Relaxed structures: amorphous SiO2/HfO2 with an oxide layer of 50% Eu and 50% Ga

Each slab has the added oxide between SiO2 below and HfO2 above. Learned potentials melted, quenched and relaxed it. DFT then relaxed only its middle, for up to 12 steps.

A slab (Eu4Ga4Hf24O108Si24), relaxed in r2SCAN:
164
Lattice="10.5 0 0 0 10.5 0 0 0 29" pbc="T T F"
O 7.487 4.775 5.301
O 4.785 4.361 5.41
O 6.222 2.207 5.573
O 9.976 4.324 5.734
O 2.153 3.563 5.77
O 9.567 6.902 5.766
Si 6.265 3.812 5.859
O 1.538 8.068 5.986
O 0.274 1.742 6.06
Si 8.825 5.439 6.064
O 6.051 10.086 6.133
O 8.296 1.01 6.227
O 9.984 9.557 6.155
Si 0.625 3.317 6.304
Si 3.409 4.463 6.293
O 2.889 5.972 6.315
O 4.306 8.141 6.39
Si 10.488 8.053 6.504
Si 9.77 0.587 6.648
Si 6.728 1.001 6.557
Si 2.859 7.511 6.755
Si 5.507 8.925 7.136
O 6.395 3.799 7.48
O 8.242 5.737 7.55
O 6.797 7.999 7.574
O 3.838 4.085 7.827
O 0.604 3.731 7.859
O 6.477 1.127 8.185
O 0.049 7.833 8.156
O 9.853 0.628 8.255
O 2.609 7.785 8.338
Si 7.15 6.618 8.367
Si 5.287 4.387 8.489
O 4.895 9.647 8.455
O 5.663 5.964 8.555
O 1.529 9.892 9.034
Si 1.3 8.277 9.095
Si 5.598 0.341 9.288
Si 0.466 0.522 9.421
Si 0.736 3.594 9.475
O 1.146 1.966 9.693
O 5.152 3.8 9.967
O 7.593 6.879 9.97
O 4.481 1.115 10.072
O 9.773 3.863 10.179
O 1.947 4.286 10.215
O 6.801 10.231 10.216
O 1.097 7.655 10.566
O 10.498 0.003 10.887
Eu 3.248 2.563 11.051
O 8.652 1.771 11.255
O 7.313 4.002 11.291
Si 8.792 3.395 11.386
Si 5.726 4.293 11.435
O 5.628 5.916 11.517
Si 6.915 6.89 11.473
Si 6.922 9.857 11.751
Si 9.452 0.573 11.944
Ga 2.145 7.151 11.881
O 6.371 8.356 11.918
O 8.476 9.818 12.304
O 4.729 3.572 12.418
O 6.249 0.552 12.615
O 3.373 8.157 12.629
O 3.211 0.993 12.757
O 7.868 6.42 12.77
O 9.346 3.657 12.872
O 2.056 5.726 12.94
O 1.691 2.983 13.243
Ga 3.471 9.783 13.263
O 10.056 0.953 13.412
Si 1.977 4.464 13.878
Si 5.903 0.64 14.195
O 0.421 8.07 14.334
Hf 10.159 2.759 14.422
Si 7.575 6.692 14.361
O 5.007 9.761 14.375
Hf 3.012 1.878 14.574
O 7.762 8.277 14.642
O 5.01 1.865 14.677
O 0.562 4.651 14.738
O 2.388 10.191 14.795
O 3.199 4.078 14.88
Eu 9.399 9.702 14.854
O 6.127 6.389 14.988
Ga 10.468 6.404 14.953
O 7.187 0.399 15.149
O 8.695 6.033 15.433
O 1.128 1.886 15.647
O 8.859 2.284 15.782
Hf 2.112 8.523 15.856
O 3.888 7.589 16.145
Eu 6.022 8.693 16.056
Eu 4.485 5.426 16.187
O 1.235 6.677 16.29
O 0.414 9.535 16.731
O 3.433 1.603 16.781
O 8.392 9.742 16.99
Hf 7.851 1.224 17.098
O 6.084 2.466 17.19
Hf 1.405 0.817 17.299
O 2.771 9.714 17.423
O 5.775 0.052 17.518
O 6.405 4.97 17.488
Si 4.864 1.416 17.559
O 2.674 4.693 17.621
O 9.794 4.545 17.8
Hf 8.091 5.969 17.897
O 9.883 1.105 18.027
Hf 0.987 5.827 18.063
O 6.828 7.623 18.118
O 9.724 7.27 18.283
Hf 9.682 9.299 18.528
O 1.425 2.176 18.802
O 8 2.416 18.892
O 2.16 7.134 18.898
O 4.525 2.102 19.033
Hf 6.299 3.615 19.014
Hf 9.965 2.987 19.087
Hf 2.938 3.505 19.177
Hf 2.783 8.88 19.218
Ga 6.396 8.975 19.316
O 1.029 9.867 19.486
O 4.607 4.622 19.649
O 7.892 4.949 19.595
O 4.651 9.53 19.645
O 8.023 9.853 19.596
O 1.08 4.518 19.682
O 2.829 3.422 21.258
O 6.331 3.419 21.256
O 9.826 3.421 21.255
O 2.833 8.672 21.262
O 6.327 8.67 21.255
O 9.828 8.67 21.258
O 6.329 5.947 21.45
O 2.829 0.7 21.454
O 6.327 0.698 21.454
O 9.828 0.697 21.452
O 9.829 5.949 21.452
O 2.83 5.95 21.452
Hf 1.078 4.837 21.74
Hf 4.579 4.835 21.738
Hf 8.078 4.835 21.739
Hf 1.079 10.087 21.743
Hf 4.578 10.085 21.744
Hf 8.077 10.086 21.74
Hf 2.829 2.173 22.842
Hf 6.328 2.173 22.843
Hf 9.827 2.173 22.84
Hf 2.831 7.421 22.844
Hf 6.329 7.422 22.84
Hf 9.829 7.422 22.843
O 1.076 3.469 23.213
O 4.58 3.468 23.214
O 8.079 3.47 23.216
O 1.078 8.718 23.218
O 4.582 8.717 23.22
O 8.076 8.719 23.215
O 1.078 1.028 23.267
O 4.577 1.026 23.269
O 8.079 1.027 23.265
O 1.08 6.276 23.267
O 4.58 6.274 23.265
O 8.079 6.276 23.264

A slab (Eu4Ga4Hf24O108Si24), relaxed in r2SCAN:
164
Lattice="10.5 0 0 0 10.5 0 0 0 29" pbc="T T F"
O 8.751 1.072 5.225
O 0.899 1.515 5.342
O 9.747 3.645 5.433
O 7.981 8.925 5.503
O 6.188 0.344 5.703
O 9.071 6.394 5.709
O 3.649 1.097 5.757
Si 9.928 2.061 5.813
Si 7.746 10.481 5.942
O 7.373 4.471 6.081
Si 8.949 4.845 6.214
Si 2.13 1.106 6.34
Si 8.864 7.868 6.384
O 10.311 8.581 6.463
Si 5.07 1.144 6.555
O 5.533 2.681 6.721
O 1.906 10.106 6.917
Si 6.373 3.944 7.232
O 9.815 1.931 7.442
O 8.029 0.079 7.548
O 2.064 2.247 7.474
O 5.334 5.141 7.573
Si 0.784 9.171 7.6
O 9.45 4.824 7.771
O 8.181 7.773 7.869
O 4.922 0.519 8.055
O 1.421 7.861 8.286
Si 9.256 0.728 8.381
O 7.304 3.575 8.526
O 10.433 10.126 8.612
O 3.167 4.187 8.722
Si 4.35 5.271 8.841
Si 2.384 2.801 8.937
O 3.718 6.763 8.921
Si 8.506 4.539 9.086
Si 7.996 7.483 9.437
Si 2.245 7.227 9.505
Si 4.427 0.624 9.586
O 7.811 5.891 9.599
O 3.236 1.694 9.72
O 8.72 1.161 9.832
O 1.057 2.956 9.823
O 6.761 8.274 10.023
O 4.068 9.63 9.991
O 5.189 5.115 10.245
O 1.776 5.85 10.301
O 9.323 7.892 10.322
O 9.298 3.984 10.377
O 1.937 8.31 10.646
O 5.523 1.215 10.653
Ga 5.295 8.726 10.918
Si 0.095 3.295 11.057
Si 8.806 1.013 11.444
Si 4.923 5.685 11.732
Si 2.035 5.408 11.85
O 4.557 7.275 11.815
O 10.064 1.974 11.875
Si 9.254 8.393 11.86
O 8.846 9.961 11.882
O 0.919 4.249 12.117
Si 5.978 0.871 12.163
O 7.482 1.531 12.231
O 3.56 4.869 12.209
Si 1.736 8.302 12.239
O 5.769 9.769 12.42
O 0.168 8.433 12.634
O 8.327 7.328 12.683
O 6.174 5.61 12.766
O 1.995 6.736 12.794
O 2.762 9.321 12.846
O 5.204 1.607 13.421
Si 7.3 6.48 13.643
Eu 4.234 8.252 14.017
O 6.644 7.766 14.484
O 7.914 5.339 14.579
Si 5.361 0.978 14.929
O 6.84 0.345 15.029
O 2.016 8.654 15.217
O 9.591 9.783 15.349
O 4.275 10.302 15.272
Eu 7.31 3.438 15.431
O 1.036 6.081 15.589
O 4.346 6.644 15.621
Hf 7.649 9.098 15.651
Hf 0.285 7.812 15.925
Ga 10.193 0.871 16.011
O 5.27 2.253 15.953
Eu 2.877 5.144 15.961
O 8.927 2.193 16.13
O 1.501 1.259 16.15
O 8.83 7.615 16.404
Hf 2.594 10.054 16.404
O 6.702 9.051 17.363
O 0.813 8.962 17.526
O 3.295 3.472 17.694
O 7.006 3.535 17.662
Eu 5.149 7.354 17.798
O 3.361 8.814 17.812
O 3.457 0.891 17.945
O 10.283 0.859 17.968
O 0.01 3.429 17.971
O 3.057 6.148 17.966
O 7.103 6.233 17.999
O 6.944 1.067 18.06
Hf 5.185 2.17 18.122
O 0.044 6.504 18.125
Hf 1.66 2.24 18.264
Hf 8.685 2.234 18.301
Ga 8.717 7.178 18.274
Ga 1.732 7.446 18.632
O 8.761 8.864 19.159
Hf 6.962 10.001 19.333
Hf 6.93 4.842 19.417
Hf 0.01 9.955 19.441
O 5.187 3.608 19.481
Hf 3.423 4.779 19.469
Hf 10.472 4.844 19.465
Hf 3.566 9.974 19.51
O 5.282 8.896 19.579
O 1.74 3.613 19.742
O 8.654 3.667 19.675
O 1.644 0.897 19.823
O 5.132 6.065 19.837
O 8.716 0.835 19.912
O 5.156 0.913 19.854
O 8.732 6.117 19.936
O 1.734 8.856 19.87
O 1.703 6.087 20.004
O 3.445 4.95 21.555
O 6.946 4.951 21.553
O 10.453 4.957 21.558
O 3.447 10.202 21.551
O 6.951 10.2 21.551
O 10.446 10.207 21.553
O 3.448 2.228 21.748
O 6.95 2.227 21.747
O 10.448 2.235 21.744
O 3.448 7.477 21.75
O 6.95 7.477 21.748
O 10.45 7.483 21.747
Hf 1.696 1.116 22.033
Hf 5.198 1.114 22.035
Hf 8.7 1.115 22.037
Hf 1.698 6.364 22.042
Hf 5.198 6.364 22.038
Hf 8.7 6.366 22.037
Hf 3.447 3.699 23.139
Hf 6.949 3.699 23.137
Hf 10.449 3.701 23.139
Hf 3.449 8.95 23.135
Hf 6.95 8.95 23.136
Hf 10.449 8.953 23.137
O 1.699 4.994 23.518
O 5.197 4.992 23.511
O 8.696 4.993 23.509
O 1.697 10.245 23.506
O 5.198 10.243 23.508
O 8.697 10.243 23.512
O 1.696 2.551 23.562
O 5.199 2.551 23.561
O 8.7 2.552 23.564
O 1.699 7.804 23.565
O 5.199 7.802 23.562
O 8.7 7.802 23.564

A slab (Eu4Ga4Hf24O108Si24), relaxed in r2SCAN:
164
Lattice="10.5 0 0 0 10.5 0 0 0 30" pbc="T T F"
O 8.5 3.417 5.391
O 6.526 1.433 5.909
Si 7.221 2.867 6.31
O 3.839 0.305 6.479
O 5.876 3.805 6.523
Si 9.366 3.855 6.78
Si 5.399 0.698 6.875
O 9.153 5.465 6.932
O 0.466 3.497 7
O 6.089 9.77 7.143
O 1.533 9.385 7.33
Si 2.679 0.043 7.626
O 3.312 3.668 7.623
O 8.234 2.994 7.662
O 7.688 7.738 7.721
Si 4.943 3.433 7.834
O 1.906 1.447 7.858
Si 1.785 3.06 7.925
O 5.182 1.82 8.066
Si 8.811 6.591 8.053
O 10.291 7.312 8.245
Si 6.584 8.789 8.31
Si 1.046 8.331 8.509
O 5.242 8.067 8.933
O 5.672 4.279 9.013
O 2.461 7.602 8.952
O 3.459 9.999 8.972
O 8.081 5.749 9.251
O 1.367 3.552 9.421
O 7.314 9.8 9.359
Si 3.756 8.474 9.504
O 0.505 9.265 9.723
Si 6.886 4.891 9.973
O 8.163 1.26 10.684
Si 7.578 10.277 10.849
O 7.607 3.734 10.851
Si 1.764 3.969 10.945
O 6.28 5.867 11.112
O 3.82 8.229 11.067
O 1.001 5.402 11.167
Si 10.401 9.39 11.225
O 3.313 4.138 11.434
O 8.772 9.318 11.408
Si 8.047 2.481 11.729
O 6.199 10.402 11.757
O 0.353 0.281 11.919
O 1.356 2.715 11.874
O 0.504 8.059 11.901
Si 1.001 6.588 12.283
O 4.394 1.991 12.532
O 9.443 2.585 12.488
Si 0.325 1.751 12.627
Si 3.829 7.707 12.582
Si 6.163 5.746 12.743
Si 5.704 1.088 12.798
O 2.548 6.723 12.822
O 6.992 2.06 12.909
Si 3.964 3.573 12.859
O 5.359 4.376 13.082
O 5.157 6.979 13.096
O 3.708 9.077 13.409
O 0.143 6.101 13.534
O 7.527 5.849 13.577
O 0.676 1.609 14.191
O 3.026 3.743 14.173
O 5.462 0.374 14.27
Ga 9.037 5.902 14.599
Si 4.382 9.683 14.748
Eu 1.545 5.211 15.116
O 9.887 4.362 15.159
O 0.048 9.836 15.286
O 3.037 10.305 15.449
Si 0.122 0.967 15.6
O 5.262 8.678 15.611
O 2.489 7.308 15.698
Ga 1.718 9.008 15.758
O 9.545 7.069 15.896
O 9.23 1.729 16.046
O 5.888 2.712 16.188
Eu 6.882 0.694 16.284
O 1.194 1.264 16.78
Eu 3.31 1.884 16.772
Ga 9.721 3.483 16.759
Ga 9.654 8.551 16.887
Eu 4.321 7.249 16.967
O 4.859 0.374 17.149
Si 6.315 3.946 17.081
O 1.126 4.257 17.103
O 7.867 4.465 17.059
O 5.086 5.037 17.082
O 8.284 9.76 17.115
O 1.002 8.933 17.456
O 3.515 8.616 18.624
O 9.638 3.281 18.681
O 6.295 3.497 18.742
O 3.066 6.023 18.717
O 2.957 0.741 18.832
O 6.721 0.868 18.762
O 3.171 3.414 18.794
O 9.532 8.41 18.839
O 10.032 5.797 18.944
O 6.406 8.794 18.904
O 9.973 0.57 18.99
Hf 1.36 4.857 19.027
O 6.476 6.015 19.003
Hf 1.239 10.185 19.02
Hf 4.863 10.181 19.045
Hf 8.244 4.918 19.197
Hf 8.217 10.019 19.207
Hf 4.716 4.896 19.291
Hf 3.049 7.553 20.335
Hf 9.967 2.138 20.359
Hf 2.998 2.182 20.401
Hf 6.555 2.191 20.383
Hf 10.022 7.331 20.4
Hf 6.491 7.496 20.432
O 4.803 1.144 20.5
O 1.354 6.394 20.509
O 1.253 1.161 20.606
O 1.292 8.924 20.619
O 8.241 1.098 20.715
O 1.212 3.655 20.675
O 4.684 6.386 20.674
O 8.263 6.352 20.672
O 8.16 3.651 20.783
O 4.759 3.64 20.867
O 4.703 8.94 20.866
O 8.167 8.876 20.894
O 2.982 2.526 22.479
O 6.478 2.53 22.481
O 9.984 2.534 22.477
O 2.983 7.778 22.47
O 6.483 7.782 22.474
O 9.982 7.784 22.478
O 2.982 5.052 22.666
O 6.484 5.057 22.669
O 9.981 5.061 22.675
O 2.984 10.305 22.672
O 6.485 10.309 22.667
O 9.984 10.31 22.664
Hf 1.229 3.942 22.961
Hf 4.732 3.937 22.96
Hf 8.233 3.944 22.962
Hf 1.233 9.192 22.956
Hf 4.734 9.191 22.956
Hf 8.234 9.193 22.957
Hf 2.983 1.275 24.063
Hf 6.484 1.275 24.062
Hf 9.985 1.277 24.059
Hf 2.984 6.525 24.054
Hf 6.484 6.528 24.057
Hf 9.983 6.531 24.063
O 1.229 2.569 24.435
O 4.729 2.57 24.439
O 8.235 2.569 24.433
O 1.235 7.821 24.429
O 4.732 7.82 24.428
O 8.232 7.822 24.43
O 1.232 0.127 24.485
O 4.736 0.128 24.484
O 8.234 0.127 24.485
O 1.235 5.38 24.486
O 4.733 5.379 24.48
O 8.231 5.381 24.491

A slab (Eu4Ga4Hf24O108Si24), relaxed in r2SCAN:
164
Lattice="10.5 0 0 0 10.5 0 0 0 29" pbc="T T F"
O 8.848 3.365 5.437
O 1.021 2.878 5.457
O 9.662 0.844 5.588
O 3.728 3.622 5.623
O 1.872 5.429 5.644
O 8.934 8.699 5.585
O 8.555 5.945 5.667
O 5.6 1.878 5.925
O 6.349 4.383 5.919
Si 10.038 2.383 5.977
Si 2.183 3.877 6.053
Si 7.954 4.515 6.183
O 3.03 7.819 6.271
Si 8.817 10.15 6.319
Si 5.149 3.364 6.371
Si 9.135 7.288 6.386
O 4.617 9.996 6.44
O 7.244 10.468 6.436
Si 1.817 6.752 6.599
O 0.26 7.228 6.564
Si 5.798 0.552 6.816
Si 4.233 8.568 7.106
O 5.679 7.827 7.301
O 10.024 2.492 7.605
O 2.139 3.711 7.673
O 8.223 7.359 7.745
O 8.171 4.303 7.799
O 9.385 9.998 7.821
O 4.959 3.397 7.999
O 2.187 6.271 8.111
O 5.723 0.973 8.398
Si 9.48 3.697 8.547
Si 6.803 7.678 8.47
O 0.044 4.913 8.649
O 3.749 8.803 8.62
O 1.15 9.013 8.618
Si 1.66 4.864 8.706
Si 10.202 9.527 9.102
Si 5.25 2.309 9.155
O 6.316 6.439 9.32
O 7.096 8.879 9.541
Si 2.473 9.003 9.599
O 3.927 2.182 10.048
O 9.569 8.26 9.964
O 6.513 2.666 10.058
O 8.995 3.382 10.073
O 10.079 0.255 10.171
O 2.413 4.653 10.182
O 2.604 10.434 10.296
Si 8.124 8.336 10.702
O 2.135 7.883 10.763
O 4.925 5.411 10.864
Si 5.898 6.715 10.877
Si 7.761 2.873 11.015
Si 3.077 1.267 11.113
Si 3.512 4.875 11.378
O 7.504 7.01 11.419
O 5.104 7.971 11.442
Si 9.363 0.32 11.62
O 8.357 1.558 11.742
O 1.875 1.937 11.848
O 8.334 9.484 11.852
O 7.083 3.733 12.24
O 4.043 0.748 12.322
Si 2.109 7.459 12.331
O 2.831 5.958 12.433
O 4.18 3.803 12.504
O 10.352 0.044 12.832
O 0.641 7.04 13.026
Si 5.755 4.061 13.115
Eu 4.932 9.405 13.102
O 2.768 8.585 13.262
O 5.716 5.633 13.471
Eu 1.752 0.845 13.795
Eu 9.397 8.824 13.999
O 6.893 8.367 14.379
Si 0.57 6.22 14.549
O 6.016 0.474 14.643
O 5.679 3.282 14.569
O 1.011 4.656 14.749
Eu 3.32 5.155 14.701
O 9.538 6.682 14.87
Ga 6.05 6.808 14.871
O 3.502 10.433 14.934
O 2.993 2.689 15.02
Ga 4.532 1.536 15.07
O 4.281 7.198 15.124
O 0.963 9.496 15.288
O 1.786 6.916 15.366
O 0.6 1.698 15.533
O 8.783 10.28 15.454
Hf 2.864 8.675 15.719
Hf 6.83 9.807 16.005
O 6.825 5.536 16.062
Ga 10.361 0.129 16.396
Ga 8.47 6.429 16.391
Hf 1.662 3.045 16.491
Hf 6.59 3.513 16.549
O 8.164 2.582 16.67
O 5.049 2.088 16.75
O 7.958 8.105 16.839
O 5.031 9.119 16.799
O 3.102 4.741 16.916
O 9.436 5.206 17.214
O 2.591 8.681 17.733
O 7.24 0.134 17.8
O 10.214 9.217 17.788
O 10.312 1.522 17.905
O 2.61 1.891 17.857
Hf 8.275 1.831 18.521
O 6.485 2.938 18.549
O 1.194 3.933 18.61
Hf 4.638 1.953 18.71
Hf 4.658 8.731 18.725
Hf 2.871 5.29 18.798
Hf 8.194 8.854 18.755
O 1.254 6.52 18.944
Hf 10.103 5.255 19.008
O 6.452 8.085 18.979
Hf 1.028 8.615 19.051
Hf 1.132 1.764 19.332
O 4.297 0.112 19.413
O 3.834 6.966 19.426
O 9.215 7.143 19.444
O 9.142 3.485 19.511
O 3.781 3.589 19.518
O 8.863 0.13 19.599
O 1.539 10.441 19.632
O 5.206 1.811 21.133
O 10.453 1.808 21.114
O 5.204 5.31 21.133
O 10.454 5.303 21.117
O 5.207 8.805 21.132
O 10.454 8.809 21.116
O 2.678 1.807 21.32
O 7.925 1.804 21.317
O 2.68 5.304 21.323
O 7.925 5.306 21.311
O 2.681 8.809 21.322
O 7.926 8.804 21.308
Hf 3.794 0.058 21.615
Hf 9.042 0.055 21.594
Hf 3.796 3.555 21.619
Hf 9.043 3.556 21.596
Hf 3.797 7.057 21.616
Hf 9.044 7.055 21.595
Hf 1.202 1.805 22.703
Hf 6.461 1.803 22.715
Hf 1.206 5.302 22.705
Hf 6.461 5.305 22.712
Hf 1.205 8.806 22.703
Hf 6.463 8.802 22.71
O 7.609 0.049 23.129
O 2.351 0.056 23.136
O 5.165 0.058 23.087
O 10.409 0.061 23.069
O 2.353 3.552 23.14
O 5.167 3.559 23.092
O 7.609 3.556 23.128
O 10.411 3.554 23.07
O 2.352 7.055 23.132
O 5.165 7.056 23.092
O 7.61 7.055 23.126
O 10.412 7.056 23.07

A slab (Eu4Ga4Hf24O108Si24), relaxed in r2SCAN:
164
Lattice="10.5 0 0 0 10.5 0 0 0 29" pbc="T T F"
O 0.058 4.29 5.203
O 0.013 8.662 5.195
O 9.067 2.102 5.311
O 8.322 10.027 5.274
O 1.52 6.485 5.446
O 8.272 7.332 5.468
O 2.578 8.879 5.534
O 6.614 1.457 5.592
O 2.605 4.09 5.568
O 8.034 4.657 5.665
Si 9.034 8.709 5.844
Si 8.101 0.973 5.947
Si 9.26 3.594 5.872
Si 1.323 4.971 5.942
Si 1.286 8.006 5.923
O 4.821 10.1 5.958
O 4.25 2.17 6.052
O 4.728 7.453 6.089
Si 5.319 1.043 6.448
O 4.949 4.838 6.39
Si 3.943 8.838 6.385
Si 3.852 3.66 6.48
Si 8.076 6.075 6.472
Si 5.199 6.271 7.095
O 6.773 6.34 7.356
O 9.481 3.463 7.489
O 1.049 8.034 7.536
O 9.126 8.83 7.469
O 8.233 0.871 7.57
O 1.112 4.947 7.571
O 9.29 6.03 7.553
O 5.707 0.946 8.038
O 3.523 3.583 8.04
O 3.565 8.89 7.964
Si 10.117 4.784 8.193
O 4.507 6.543 8.542
Si 10.39 8.672 8.471
Si 7.152 0.854 8.789
O 1.491 1.993 8.817
O 0.303 10.11 9.056
Si 2.666 3.091 9.294
Si 3.551 8.807 9.571
O 9.843 7.742 9.741
Si 1.404 0.582 9.755
O 7.468 2.128 9.78
O 10.143 4.804 9.764
O 7.141 10.123 9.806
O 2.724 10.157 9.93
Ga 3.836 5.859 10.001
O 2.476 4.549 10.065
O 2.746 7.486 10.184
O 5.032 8.783 10.238
O 3.561 2.239 10.316
O 7.565 6.199 10.597
Eu 0.993 6.13 10.772
Si 8.712 7.3 10.9
Si 6.359 9.338 11.001
O 0.958 0.969 11.261
Si 7.08 2.492 11.315
O 4.943 5.796 11.376
O 7.736 8.458 11.464
O 5.68 1.793 11.638
O 6.861 4.038 11.592
Si 6.492 5.574 11.68
Si 4.097 2.018 11.822
O 9.735 6.806 12.053
O 8.176 2.072 12.443
O 3.533 0.682 12.508
O 5.971 9.705 12.498
Si 0.519 0.678 12.796
O 3.611 3.254 12.78
O 1.468 5.428 12.799
O 9.921 10.001 12.892
O 6.625 6.179 13.221
O 0.102 2.193 13.328
Si 9.11 2.829 13.541
O 9.14 4.43 13.554
Hf 10.336 6.035 13.944
Eu 7.12 8.437 13.879
O 1.487 0.13 14.025
Hf 2.524 4.323 14.065
Hf 3.475 0.76 14.46
O 5.432 1.199 14.626
O 9.104 7.499 14.61
O 1.16 7.652 14.602
O 3.821 5.676 14.675
Hf 10.282 9.185 14.728
Ga 5.689 5.754 14.8
O 8.266 10.004 14.983
O 8.637 2.368 15.071
O 2.793 2.542 15.228
O 0.775 4.694 15.186
Hf 7.08 0.985 15.538
O 5.705 7.5 15.583
Eu 3.066 7.599 15.803
O 3.625 9.842 15.839
O 6.388 4.54 15.892
O 0.245 9.75 16.561
Eu 9.958 3.411 16.663
O 6.255 10.041 16.831
Si 2.626 2.639 16.881
O 1.189 1.937 17.169
O 6.776 2.096 17.227
O 2.482 4.186 17.222
Ga 6.126 8.197 17.302
O 3.924 1.917 17.498
O 2.336 6.787 17.723
Hf 6.434 4.026 17.76
Hf 4.396 10.492 17.827
O 8.424 4.583 18
Hf 0.284 0.32 18.143
O 4.357 8.408 18.066
O 9.363 1.867 18.169
O 7.473 7.505 18.31
O 2.458 10.266 18.443
O 4.895 4.957 18.488
O 8.787 10.017 18.473
Hf 7.541 1.096 18.857
Hf 2.961 5.079 18.956
Hf 2.416 8.273 19.09
O 5.797 0.035 19.37
Hf 8.937 8.266 19.359
O 0.506 9.187 19.495
Ga 8.927 5.207 19.615
O 10.061 6.633 19.641
O 6.743 3.011 19.682
O 1.826 3.678 19.816
O 2.245 6.53 20.227
O 7.852 0.699 20.781
O 10.46 1.163 20.818
O 2.877 9.032 20.902
O 9.956 4.377 20.977
O 7.821 5.561 21.08
O 7.993 8.392 21.136
O 4.404 4.775 21.196
O 5.308 8.149 21.278
Hf 0.912 2.944 21.442
Hf 5.896 3.256 21.463
Hf 6.338 9.995 21.545
Hf 1.197 10.099 21.477
O 5.201 1.335 21.618
Hf 0.803 6.205 21.699
O 0.345 8.174 21.814
O 2.224 1.494 21.969
Hf 6.475 6.678 22.225
Hf 8.895 1.18 22.388
O 1.84 4.401 22.448
O 7.529 2.675 22.509
Hf 8.684 4.488 22.605
Hf 3.683 8.315 22.68
Hf 9.068 8.458 22.846
O 6.406 4.751 22.911
O 2.387 6.728 22.907
O 9.991 2.868 23.03
Hf 3.694 4.988 23.011
O 10.216 10.23 22.998
Hf 3.81 1.085 23.051
O 9.767 6.148 23.091
O 7.718 10.136 23.053
O 2.488 9.877 23.21
O 5.002 9.896 23.171
O 4.772 6.701 23.444
O 4.141 3.035 23.526
O 7.534 7.436 23.618

A slab (Eu4Ga4Hf24O108Si24), relaxed in r2SCAN:
164
Lattice="10.5 0 0 0 10.5 0 0 0 29" pbc="T T F"
O 4.976 3.59 5.409
O 7.311 4.863 5.461
O 5.118 6.359 5.47
O 6.064 8.851 5.521
O 5.819 0.955 5.611
O 8.28 0.032 5.742
O 8.697 2.614 5.715
O 0.345 1.408 5.788
O 3.318 1.573 5.888
Si 5.746 4.946 5.926
O 3.46 8.271 6.125
Si 6.719 10.214 6.146
Si 4.845 2.131 6.161
O 9.864 5.05 6.219
Si 5.002 7.804 6.199
Si 9.296 1.217 6.291
Si 8.514 4.124 6.273
Si 1.825 1.175 6.465
O 1.703 10.051 6.471
O 1.164 7.209 6.676
Si 2.095 8.552 6.951
Si 0.31 5.913 7.25
O 5.679 4.941 7.558
O 5.481 2.404 7.671
O 1.847 2.175 7.753
O 7.958 3.794 7.77
O 5.318 7.782 7.799
O 6.62 9.999 7.784
O 9.252 0.925 7.921
O 1.253 4.799 7.983
Si 6.4 3.652 8.242
O 9.771 6.56 8.276
O 2.117 8.838 8.55
Si 1.799 3.466 8.732
Si 5.643 9.071 8.732
O 8.858 8.914 8.95
O 4.357 10.012 9.05
Si 9.022 0.01 9.234
Si 9.118 7.396 9.473
O 3.13 3.785 9.595
Si 2.938 9.643 9.719
O 6.394 3.746 9.805
O 7.667 6.705 9.823
O 0.845 2.786 9.92
O 10.373 0.189 10.071
O 2.326 0.538 10.226
O 7.817 0.48 10.233
O 6.301 8.836 10.159
Si 0.923 1.292 10.623
O 3.025 6.059 10.696
O 9.912 7.318 10.921
Si 6.783 7.517 10.915
O 3.229 8.648 10.979
Si 3.205 4.479 11.08
O 8.932 2.631 11.203
Si 6.205 3.748 11.389
O 5.364 6.932 11.442
Si 7.856 1.509 11.476
Si 3.704 7.231 11.562
O 4.684 4.216 11.691
O 6.41 2.183 11.815
O 7.2 4.778 12.141
O 0.729 1.353 12.217
O 2.124 4.102 12.215
O 7.716 7.79 12.223
Eu 9.502 4.23 12.517
Si 9.378 7.725 12.456
O 8.189 0.799 12.993
O 10.009 9.077 12.984
O 3.516 6.994 13.127
Ga 10.251 0.328 13.367
O 9.743 6.471 13.466
Eu 5.869 6.013 13.636
Ga 2.085 3.707 14.034
O 8.248 3.13 14.165
O 0.258 3.636 14.194
Si 7.487 1.684 14.29
O 4.989 4.376 14.474
O 5.928 1.541 14.56
O 2.967 2.161 14.651
O 0.272 1.012 14.963
O 7.622 6.932 15.005
Ga 4.706 2.761 15.138
Eu 2.904 7.308 15.205
O 2.238 9.364 15.227
O 5.085 7.499 15.269
O 2.32 5.043 15.383
Ga 9.39 6.429 15.419
O 8.244 1.175 15.633
Hf 9.731 2.807 15.767
Hf 2.154 0.628 15.908
Si 6.533 7.722 15.992
O 6.869 9.29 15.986
O 9.393 4.82 16.37
O 10.484 7.462 16.558
O 1.035 2.799 16.763
O 4.164 3.096 16.899
Hf 2.469 4.224 17.215
O 6.496 6.693 17.243
Hf 7.365 0.25 17.284
O 3.722 0.263 17.373
O 1.014 0.208 17.502
O 9.211 2.054 17.751
O 8.886 9.408 17.805
O 6.404 1.963 17.963
O 3.874 5.653 17.974
Hf 0.334 8.854 17.973
O 6.162 9.311 18.392
O 1.365 5.44 18.453
O 2.389 8.256 18.515
Hf 0.629 1.94 18.74
Hf 4.489 2.272 18.744
Eu 9.456 5.62 18.694
O 2.486 2.769 18.823
Hf 4.239 9.439 18.794
O 7.53 4.408 18.9
Hf 6.028 5.787 18.904
Hf 8.05 2.489 19.32
O 7.723 0.492 19.449
Hf 2.799 6.465 19.368
O 10.139 7.731 19.535
Hf 7.936 8.94 19.517
O 10.063 3.587 19.611
O 7.463 7.043 19.557
O 5.067 3.967 19.666
O 4.706 7.395 19.669
O 0.01 0.404 19.757
O 4.713 0.548 19.764
O 3.628 2.217 21.296
O 8.879 2.213 21.296
O 3.63 5.71 21.291
O 8.877 5.715 21.291
O 3.628 9.226 21.288
O 8.876 9.225 21.287
O 0.903 2.215 21.495
O 6.154 2.212 21.485
O 0.9 5.712 21.488
O 6.152 5.708 21.492
O 0.901 9.216 21.485
O 6.15 9.211 21.488
Hf 5.035 0.462 21.777
Hf 10.285 0.465 21.78
Hf 5.035 3.958 21.782
Hf 10.287 3.962 21.783
Hf 5.04 7.46 21.778
Hf 10.288 7.465 21.775
Hf 2.371 2.213 22.882
Hf 7.618 2.209 22.878
Hf 2.373 5.712 22.874
Hf 7.623 5.709 22.877
Hf 2.372 9.217 22.872
Hf 7.623 9.214 22.874
O 3.664 7.466 23.244
O 8.915 7.466 23.244
O 1.219 0.462 23.306
O 3.661 0.465 23.25
O 6.467 0.462 23.303
O 8.91 0.461 23.252
O 1.222 3.966 23.309
O 3.663 3.964 23.255
O 6.471 3.958 23.307
O 8.91 3.964 23.251
O 1.226 7.465 23.297
O 6.476 7.46 23.303
